Relaxed structures: Fm-3m Ag(110) on P63/mmc MoTe2(0001)

9 cells of Ag(110) on 10 of MoTe2(0001), with [3-32] along [5-4-10]; the film is strained by +4.9% and −2.2% in the plane and −1.2% along its normal. The learned potential PET-MAD placed the film on the substrate, for up to three pairs of terminations. DFT then relaxed up to 6 Å on each side of the interface, with the rest of the substrate held and the rest of the film rigid, and the same atoms of each slab alone.

The interface (Ag72Mo40Te80), relaxed in r2SCAN+rVV10:
192
Lattice="-1.7729 9.2123 0 -10.6375 -6.1415 0 0 0 50.4" pbc="T T F"
Te -8.87 -5.118 6.582
Te -10.642 -2.047 6.582
Te -7.097 -2.047 6.582
Te -3.551 -2.047 6.582
Te -8.87 1.024 6.582
Te -5.324 1.024 6.582
Te -1.778 1.024 6.582
Te -7.097 4.094 6.582
Te -3.551 4.094 6.582
Te -1.778 7.165 6.582
Mo -10.644 -4.094 8.372
Mo -7.099 -4.094 8.372
Mo -8.871 -1.023 8.372
Mo -5.326 -1.023 8.372
Mo -1.78 -1.023 8.372
Mo -10.644 2.048 8.372
Mo -7.099 2.048 8.372
Mo -3.553 2.048 8.372
Mo -5.326 5.119 8.372
Mo -1.78 5.119 8.372
Te -8.87 -5.118 10.165
Te -10.643 -2.047 10.165
Te -7.098 -2.047 10.165
Te -3.552 -2.047 10.165
Te -8.87 1.024 10.165
Te -5.325 1.024 10.165
Te -1.779 1.024 10.165
Te -7.098 4.094 10.165
Te -3.552 4.094 10.165
Te -1.779 7.165 10.165
Te -10.637 -4.094 13.643
Te -7.092 -4.094 13.643
Te -8.865 -1.024 13.643
Te -5.319 -1.024 13.643
Te -1.773 -1.024 13.643
Te -10.637 2.047 13.643
Te -7.092 2.047 13.643
Te -3.546 2.047 13.643
Te -5.319 5.118 13.643
Te -1.773 5.118 13.643
Mo -8.865 -5.118 15.439
Mo -10.637 -2.047 15.439
Mo -7.092 -2.047 15.439
Mo -3.546 -2.047 15.439
Mo -8.865 1.024 15.439
Mo -5.319 1.024 15.439
Mo -1.773 1.024 15.439
Mo -7.092 4.094 15.439
Mo -3.546 4.094 15.439
Mo -1.773 7.165 15.439
Te -10.637 -4.094 17.234
Te -7.092 -4.094 17.234
Te -8.865 -1.024 17.234
Te -5.319 -1.024 17.234
Te -1.773 -1.024 17.234
Te -10.637 2.047 17.234
Te -7.092 2.047 17.234
Te -3.546 2.047 17.234
Te -5.319 5.118 17.234
Te -1.773 5.118 17.234
Te -8.865 -5.118 20.763
Te -10.637 -2.047 20.763
Te -7.092 -2.047 20.763
Te -3.546 -2.047 20.763
Te -8.865 1.024 20.763
Te -5.319 1.024 20.763
Te -1.773 1.024 20.763
Te -7.092 4.094 20.763
Te -3.546 4.094 20.763
Te -1.773 7.165 20.763
Mo -10.637 -4.094 22.558
Mo -7.092 -4.094 22.558
Mo -8.865 -1.024 22.558
Mo -5.319 -1.024 22.558
Mo -1.773 -1.024 22.558
Mo -10.637 2.047 22.558
Mo -7.092 2.047 22.558
Mo -3.546 2.047 22.558
Mo -5.319 5.118 22.558
Mo -1.773 5.118 22.558
Te -8.865 -5.118 24.354
Te -10.637 -2.047 24.354
Te -7.092 -2.047 24.354
Te -3.546 -2.047 24.354
Te -8.865 1.024 24.354
Te -5.319 1.024 24.354
Te -1.773 1.024 24.354
Te -7.092 4.094 24.354
Te -3.546 4.094 24.354
Te -1.773 7.165 24.354
Te -10.625 -4.092 27.837
Te -8.852 -1.02 27.84
Te -10.625 2.037 27.842
Te -7.088 2.051 27.842
Te -3.552 2.059 27.829
Te -5.316 5.116 27.846
Te -1.77 5.118 27.827
Te -3.54 8.183 27.845
Te -5.318 -1.02 27.853
Te -8.849 5.114 27.858
Mo -10.639 -2.028 29.625
Mo -7.097 -2.042 29.645
Mo -8.851 1.022 29.643
Mo -5.32 1.046 29.635
Mo -1.783 1.041 29.616
Mo -10.631 4.077 29.635
Mo -7.071 4.081 29.649
Mo -3.534 4.105 29.633
Mo -1.755 7.145 29.634
Mo -5.317 7.156 29.64
Te -10.643 -4.087 31.384
Te -8.873 -1.023 31.442
Te -5.312 -1.013 31.427
Te -1.758 -1.009 31.387
Te -10.628 2.037 31.431
Te -3.548 2.068 31.433
Te -8.856 5.104 31.421
Te -7.08 2.046 31.464
Te -5.293 5.122 31.452
Te -1.767 5.121 31.455
Ag -10.411 -1.332 34.035
Ag -4.7 3.031 34.033
Ag -3.922 5.772 34.041
Ag -6.258 -2.397 34.057
Ag -1.359 -0.694 34.101
Ag -5.497 0.315 34.06
Ag -9.652 1.402 34.064
Ag -0.555 2.054 34.095
Ag -8.839 4.109 34.082
Ag -7.961 -0.507 35.347
Ag -7.167 2.21 35.335
Ag -8.745 -3.228 35.365
Ag -3.811 -1.548 35.376
Ag -3.031 1.186 35.364
Ag -11.311 3.247 35.383
Ag -2.241 3.918 35.354
Ag -6.367 4.93 35.358
Ag -1.46 6.644 35.371
Ag -6.286 -2.398 36.818
Ag -10.425 -1.374 36.816
Ag -1.353 -0.687 36.839
Ag -5.497 0.335 36.823
Ag -9.625 1.352 36.826
Ag -0.58 2.042 36.836
Ag -4.708 3.065 36.814
Ag -8.844 4.081 36.828
Ag -3.914 5.793 36.817
Ag -8.749 -3.251 38.223
Ag -3.823 -1.548 38.225
Ag -7.958 -0.525 38.22
Ag -3.04 1.183 38.229
Ag -7.168 2.208 38.223
Ag -11.303 3.232 38.233
Ag -2.252 3.915 38.225
Ag -6.384 4.938 38.221
Ag -1.454 6.642 38.227
Ag -6.285 -2.399 39.636
Ag -10.421 -1.375 39.636
Ag -1.36 -0.693 39.636
Ag -5.497 0.331 39.636
Ag -9.633 1.355 39.636
Ag -0.572 2.037 39.636
Ag -4.709 3.06 39.636
Ag -8.845 4.084 39.636
Ag -3.921 5.79 39.636
Ag -8.744 -3.245 41.029
Ag -3.819 -1.539 41.029
Ag -7.956 -0.515 41.029
Ag -3.031 1.191 41.029
Ag -7.168 2.214 41.029
Ag -11.305 3.238 41.029
Ag -2.243 3.92 41.029
Ag -6.38 4.944 41.029
Ag -1.455 6.65 41.029
Ag -6.286 -2.397 42.529
Ag -10.422 -1.374 42.529
Ag -1.361 -0.691 42.529
Ag -5.498 0.332 42.529
Ag -9.634 1.356 42.529
Ag -0.573 2.038 42.529
Ag -4.71 3.062 42.529
Ag -8.847 4.085 42.529
Ag -3.922 5.791 42.529
Ag -8.75 -3.252 43.799
Ag -3.826 -1.546 43.799
Ag -7.963 -0.522 43.799
Ag -3.038 1.184 43.799
Ag -7.174 2.208 43.799
Ag -11.311 3.231 43.799
Ag -2.25 3.913 43.799
Ag -6.386 4.937 43.799
Ag -1.462 6.643 43.799

The strained slab of Fm-3m Ag(110) alone (Ag72), relaxed in r2SCAN+rVV10:
72
Lattice="-1.7729 9.2123 0 -10.6375 -6.1415 0 0 0 23.04" pbc="T T F"
Ag -6.288 -2.394 6.64
Ag -10.422 -1.373 6.638
Ag -1.362 -0.69 6.638
Ag -5.498 0.334 6.641
Ag -9.637 1.358 6.638
Ag -0.572 2.041 6.641
Ag -4.71 3.064 6.641
Ag -8.851 4.087 6.639
Ag -3.924 5.793 6.639
Ag -8.748 -3.249 7.912
Ag -3.822 -1.542 7.91
Ag -7.961 -0.518 7.909
Ag -3.033 1.187 7.907
Ag -7.173 2.211 7.907
Ag -11.31 3.234 7.911
Ag -2.246 3.917 7.91
Ag -6.385 4.94 7.907
Ag -1.459 6.645 7.905
Ag -6.283 -2.397 9.416
Ag -10.422 -1.373 9.415
Ag -1.36 -0.693 9.414
Ag -5.5 0.332 9.417
Ag -9.633 1.358 9.415
Ag -0.575 2.038 9.418
Ag -4.714 3.061 9.416
Ag -8.845 4.088 9.415
Ag -3.922 5.79 9.416
Ag -8.748 -3.253 10.801
Ag -3.823 -1.546 10.801
Ag -7.961 -0.524 10.801
Ag -3.038 1.183 10.801
Ag -7.174 2.206 10.801
Ag -11.31 3.23 10.801
Ag -2.25 3.913 10.802
Ag -6.384 4.936 10.801
Ag -1.46 6.642 10.799
Ag -6.287 -2.402 12.238
Ag -10.424 -1.378 12.238
Ag -1.362 -0.696 12.238
Ag -5.499 0.328 12.238
Ag -9.636 1.351 12.238
Ag -0.574 2.034 12.238
Ag -4.711 3.057 12.238
Ag -8.848 4.081 12.238
Ag -3.923 5.787 12.238
Ag -8.746 -3.248 13.632
Ag -3.821 -1.542 13.632
Ag -7.958 -0.518 13.632
Ag -3.033 1.188 13.632
Ag -7.17 2.211 13.632
Ag -11.307 3.235 13.632
Ag -2.245 3.917 13.632
Ag -6.382 4.941 13.632
Ag -1.458 6.647 13.632
Ag -6.288 -2.401 15.132
Ag -10.425 -1.377 15.132
Ag -1.363 -0.695 15.132
Ag -5.5 0.329 15.132
Ag -9.637 1.353 15.132
Ag -0.575 2.035 15.132
Ag -4.712 3.059 15.132
Ag -8.849 4.082 15.132
Ag -3.924 5.788 15.132
Ag -8.753 -3.255 16.402
Ag -3.828 -1.549 16.402
Ag -7.965 -0.525 16.402
Ag -3.04 1.181 16.402
Ag -7.177 2.204 16.402
Ag -11.314 3.228 16.402
Ag -2.252 3.91 16.402
Ag -6.389 4.934 16.402
Ag -1.464 6.64 16.402
